Relaxed crystal structures

CeBr2Cl2 (P2/c), relaxed in r2SCAN+rVV10:
{"group": "P2/c", "cell": {"a": 6.612, "b": 7.768, "c": 6.817, "beta": 109.67}, "sites": [["Ce", "2e", 0, 0.1582, 0.25], ["Br", "4g", 0.2658, 0.3811, 0.5024], ["Cl", "4g", 0.2328, 0.1048, 0.9965]]}

CsAgBrCl2 (I4/mmm), relaxed in r2SCAN+rVV10:
{"group": "I4/mmm", "cell": {"a": 7.257, "c": 10.674}, "sites": [["Cs", "4d", 0, 0.5, 0.25], ["Ag", "2a", 0, 0, 0], ["Ag", "2b", 0, 0, 0.5], ["Cl", "8h", 0.2457, 0.2457, 0], ["Br", "4e", 0, 0, 0.2572]]}

ZrBrCl2 (Pmmn), relaxed in r2SCAN+rVV10:
{"group": "Pmmn", "origin": 2, "cell": {"a": 11.036, "b": 6.12, "c": 6.622}, "sites": [["Zr", "4e", 0.25, 0.0107, 0.2547], ["Br", "2a", 0.25, 0.25, 0.592], ["Br", "2b", 0.25, 0.75, 0.9232], ["Cl", "4f", 0.412, 0.25, 0.0999], ["Cl", "4f", 0.4092, 0.75, 0.4024]]}

ZrBrCl (C2/m), relaxed in r2SCAN+rVV10:
{"group": "C2/m", "cell": {"a": 14.299, "b": 3.406, "c": 6.261, "beta": 108.57}, "sites": [["Zr", "4i", 0.2535, 0, 0.2035], ["Br", "4i", 0.9018, 0, 0.1899], ["Cl", "4i", 0.3553, 0, 0.6517]]}

ZrBrCl (C2/m), relaxed in r2SCAN+rVV10:
{"group": "C2/m", "cell": {"a": 14.84, "b": 3.396, "c": 6.349, "beta": 116.36}, "sites": [["Zr", "4i", 0.2535, 0, 0.1988], ["Cl", "4i", 0.8928, 0, 0.2265], ["Br", "4i", 0.37, 0, 0.6995]]}

CsAuBrCl2 (P4/mmm), relaxed in r2SCAN+rVV10:
{"group": "P4/mmm", "cell": {"a": 7.512, "c": 10.834}, "sites": [["Cs", "4i", 0, 0.5, 0.2582], ["Au", "1a", 0, 0, 0], ["Au", "1c", 0.5, 0.5, 0], ["Au", "1d", 0.5, 0.5, 0.5], ["Au", "1b", 0, 0, 0.5], ["Br", "4j", 0.2337, 0.2337, 0], ["Cl", "4k", 0.279, 0.279, 0.5], ["Cl", "2g", 0, 0, 0.288], ["Cl", "2h", 0.5, 0.5, 0.2156]]}

Cs2SbBr2Cl4 (P4/mmm), relaxed in r2SCAN+rVV10:
{"group": "P4/mmm", "cell": {"a": 7.399, "c": 10.529}, "sites": [["Cs", "4i", 0, 0.5, 0.2606], ["Sb", "1a", 0, 0, 0], ["Sb", "1d", 0.5, 0.5, 0.5], ["Br", "4j", 0.2545, 0.2545, 0], ["Cl", "4k", 0.257, 0.257, 0.5], ["Cl", "2g", 0, 0, 0.2412], ["Cl", "2h", 0.5, 0.5, 0.2601]]}

HfBrCl (C2/m), relaxed in r2SCAN+rVV10:
{"group": "C2/m", "cell": {"a": 14.891, "b": 3.331, "c": 6.268, "beta": 115.83}, "sites": [["Hf", "4i", 0.254, 0, 0.1967], ["Cl", "4i", 0.8936, 0, 0.2265], ["Br", "4i", 0.368, 0, 0.6952]]}

TiBrCl (C2/m), relaxed in r2SCAN:
{"group": "C2/m", "cell": {"a": 14.517, "b": 3.538, "c": 6.116, "beta": 114.47}, "sites": [["Ti", "4i", 0.2532, 0, 0.2013], ["Cl", "4i", 0.8768, 0, 0.2129], ["Br", "4i", 0.3615, 0, 0.696]]}

RbAuBrCl2 (P4/m), relaxed in r2SCAN+rVV10:
{"group": "P4/m", "cell": {"a": 7.413, "c": 10.731}, "sites": [["Rb", "4i", 0, 0.5, 0.2639], ["Au", "1a", 0, 0, 0], ["Au", "1c", 0.5, 0.5, 0], ["Au", "1d", 0.5, 0.5, 0.5], ["Au", "1b", 0, 0, 0.5], ["Br", "4j", 0.268, 0.2005, 0], ["Cl", "4k", 0.2749, 0.276, 0.5], ["Cl", "2g", 0, 0, 0.2856], ["Cl", "2h", 0.5, 0.5, 0.2186]]}

CsAuBrCl2 (P4/mmm), relaxed in r2SCAN:
{"group": "P4/mmm", "cell": {"a": 7.623, "c": 11.046}, "sites": [["Cs", "4i", 0, 0.5, 0.2579], ["Au", "1a", 0, 0, 0], ["Au", "1c", 0.5, 0.5, 0], ["Au", "1d", 0.5, 0.5, 0.5], ["Au", "1b", 0, 0, 0.5], ["Br", "4j", 0.2307, 0.2307, 0], ["Cl", "4k", 0.2829, 0.2829, 0.5], ["Cl", "2g", 0, 0, 0.2923], ["Cl", "2h", 0.5, 0.5, 0.2108]]}
